Relaxed structures from a DFT study of Ti on S's site in free-standing monolayer 2H-MoS2

They can include metastable forms and reference structures, such as a clean host or a free molecule. Learned potentials proposed many of the starting structures, and made any amorphous part.

A slab (Mo36S71Ti, charge -1, net moment 1 μB), relaxed in rev-vdW-DF2:
108
Lattice="19.0201 0 0 -9.5101 16.4719 0 0 0 19" pbc="T T F"
S 0.007 1.834 7.733
S 15.78 1.798 7.82
S -1.577 4.644 7.837
S -7.862 15.53 7.838
S 7.863 15.512 7.821
S 3.205 1.823 7.868
S 1.597 4.61 7.868
S 14.26 4.578 7.943
S 0.006 7.356 7.93
S 9.509 12.806 7.944
S -4.721 15.544 7.93
S 4.693 15.521 7.899
S 6.351 1.836 7.962
S 9.509 1.833 7.981
S 12.666 1.836 7.953
S 4.765 4.581 7.954
S 7.93 4.578 7.986
S 11.094 4.577 7.984
S -3.176 7.33 7.956
S 3.18 7.327 7.962
S 6.344 7.323 7.986
S 9.512 7.322 7.994
S 12.679 7.323 7.982
S -4.758 10.065 7.98
S -1.588 10.075 7.967
S 1.587 10.074 7.969
S 4.756 10.064 7.981
S 7.926 10.064 7.984
S 11.096 10.064 7.982
S -6.336 12.802 7.956
S -3.163 12.805 7.968
S -0.005 12.809 7.971
S 3.156 12.8 7.962
S 6.338 12.796 7.953
S -1.578 15.555 7.969
S 1.568 15.551 7.962
Mo 18.999 0.019 9.293
Mo 17.44 2.719 9.291
Mo 3.174 0.01 9.445
Mo 1.546 2.723 9.361
Mo 0.011 5.488 9.445
Mo 6.317 16.458 9.413
Mo 6.34 0 9.524
Mo 4.735 2.742 9.501
Mo 7.922 2.744 9.548
Mo 11.102 2.742 9.544
Mo 14.292 2.732 9.484
Mo -3.148 5.472 9.486
Mo 3.157 5.475 9.5
Mo 6.336 5.488 9.545
Mo 12.691 5.485 9.539
Mo -4.748 8.231 9.544
Mo -1.582 8.235 9.519
Mo 1.585 8.236 9.523
Mo 4.752 8.233 9.548
Mo -6.341 10.99 9.544
Mo -3.17 10.981 9.542
Mo -0.001 10.98 9.54
Mo 3.167 10.981 9.542
Mo 6.341 10.988 9.544
Mo 9.511 10.994 9.539
Mo -4.754 13.73 9.519
Mo -1.586 13.727 9.54
Mo 1.581 13.724 9.536
Mo 4.749 13.725 9.509
Mo -7.931 13.755 9.486
Mo 7.927 13.756 9.484
Mo -0.001 16.469 9.542
Mo 3.166 16.468 9.509
Mo 9.513 5.49 9.558
Mo 7.926 8.239 9.558
Mo 11.099 8.238 9.556
S 3.052 1.826 11.017
S 16.01 1.791 10.996
S -1.507 4.45 10.982
S 1.522 4.475 11.017
S 4.778 15.57 11.047
S -7.995 15.688 10.982
S 7.971 15.714 10.996
S 6.305 1.829 11.092
S 9.513 1.826 11.112
S 12.724 1.824 11.081
S 14.309 4.548 11.069
S 4.724 4.557 11.083
S 7.917 4.571 11.118
S 11.112 4.569 11.115
S -3.147 7.283 11.084
S 0 7.284 11.061
S 3.152 7.291 11.092
S 6.332 7.316 11.118
S 9.513 7.322 11.125
S 12.694 7.313 11.114
S -4.754 10.067 11.111
S -1.584 10.055 11.103
S 1.582 10.057 11.104
S 4.753 10.07 11.112
S 7.927 10.084 11.115
S 11.095 10.082 11.114
S -3.179 12.818 11.103
S -0.002 12.81 11.108
S 3.177 12.82 11.099
S -6.362 12.851 11.084
S 6.356 12.852 11.081
S 9.508 12.863 11.07
S -4.787 15.576 11.062
S -1.594 15.559 11.104
S 1.596 15.559 11.099
Ti -0.216 1.71 11.267
